Relaxed crystal structures

LuFe5Al7 (Imm2), relaxed in r2SCAN:
{"group": "Imm2", "cell": {"a": 4.969, "b": 8.638, "c": 8.639}, "sites": [["Lu", "2a", 0, 0, 0], ["Fe", "2b", 0, 0.5, 0.2703], ["Fe", "8e", 0.2497, 0.25, 0.7557], ["Al", "2a", 0, 0, 0.3443], ["Al", "2a", 0, 0, 0.6663], ["Al", "2b", 0, 0.5, 0.7299], ["Al", "4d", 0, 0.2919, 0.5005], ["Al", "4d", 0, 0.3422, 0.0108]]}

Fe4Co3Al (R-3m), relaxed in r2SCAN:
{"group": "R-3m", "cell": {"a": 8.022, "c": 4.963}, "sites": [["Al", "3a", 0, 0, 0], ["Fe", "3b", 0, 0, 0.5], ["Fe", "9e", 0.5, 0, 0], ["Co", "9d", 0.5, 0, 0.5]]}

Fe2Co5Al (I4/mmm), relaxed in r2SCAN:
{"group": "I4/mmm", "cell": {"a": 5.66, "c": 5.688}, "sites": [["Al", "2a", 0, 0, 0], ["Co", "2b", 0, 0, 0.5], ["Fe", "4c", 0, 0.5, 0], ["Co", "8f", 0.25, 0.25, 0.25]]}

Fe2NiAl (F-43m), relaxed in r2SCAN:
{"group": "F-43m", "cell": {"a": 5.704}, "sites": [["Al", "4a", 0, 0, 0], ["Fe", "4b", 0.5, 0.5, 0.5], ["Fe", "4c", 0.25, 0.25, 0.25], ["Ni", "4d", 0.75, 0.75, 0.75]]}

Fe3Co4Al (R-3m), relaxed in r2SCAN:
{"group": "R-3m", "cell": {"a": 4.012, "c": 19.684}, "sites": [["Al", "3a", 0, 0, 0], ["Fe", "3b", 0, 0, 0.5], ["Fe", "6c", 0, 0, 0.2513], ["Co", "6c", 0, 0, 0.127], ["Co", "6c", 0, 0, 0.377]]}

Fe3Co4Al (I41/amd), relaxed in r2SCAN:
{"group": "I4_1/amd", "origin": 1, "cell": {"a": 5.679, "c": 11.355}, "sites": [["Al", "4a", 0, 0, 0], ["Fe", "4b", 0, 0, 0.5], ["Fe", "8e", 0, 0, 0.2484], ["Co", "16f", 0.2569, 0.25, 0.125]]}
